Relaxed point defects in Sb3K7Cs2 (P-3m1)

Each is one defect in a periodic cell, named by the atoms that it adds and removes. Nearby atoms may have rearranged, and its site needn't be the most stable one. Unless it was free, the lattice is the bulk crystal's, which may come from another functional.

K in place of one Sb atom (Cs8K29Sb11, charge +1, atomic moments summing to 0.4 μB), relaxed in r2SCAN:
48
Lattice="12.1278 0 0 6.0639 10.503 0 0 0 14.8653" pbc="T T T"
Sb 12.115 0 0.029
Sb 3.062 5.284 0.116
Sb 9.061 5.254 0.091
K 3.017 1.743 1.218
K 12.099 7.041 1.223
K 9.107 1.749 1.31
K 6.108 6.986 1.408
Cs 6.044 3.491 2.504
Cs 12.148 3.578 2.468
Cs 15.225 8.677 2.527
Cs 9.052 8.755 2.662
K 12.17 10.47 3.444
K 12.113 0.06 3.746
K 9.096 5.234 3.749
K 3.047 5.223 3.837
Sb 3.127 1.687 4.897
Sb 9.04 1.753 4.972
Sb 12.126 7.052 4.956
Sb 6.074 7.03 5.094
K 12.187 3.442 5.984
K 6.01 3.572 6.189
K 15.154 8.751 6.204
K 9.084 8.731 6.316
K 6.088 0.128 6.757
K 8.866 5.296 7.322
K 6.034 10.237 7.323
K 3.293 5.49 7.508
K 3.258 1.567 8.472
K 8.88 1.565 8.53
K 12.089 7.367 8.508
K 6.136 7.035 8.837
K 12.13 3.509 9.751
Sb 6.048 3.541 9.851
Sb 15.166 8.689 9.88
Sb 9.089 8.743 9.964
K 6.101 0.038 10.887
K 6.045 10.255 11.155
K 3.22 5.375 11.325
K 8.862 5.397 11.271
Cs 3.14 1.574 12.383
Cs 12.07 7.243 12.404
Cs 8.984 1.715 12.516
Cs 6.048 7.052 12.735
K 6.022 3.503 13.668
K 15.114 8.753 13.671
K 9.108 8.757 13.769
K 12.148 3.568 13.855
Sb 6.063 0.036 14.771
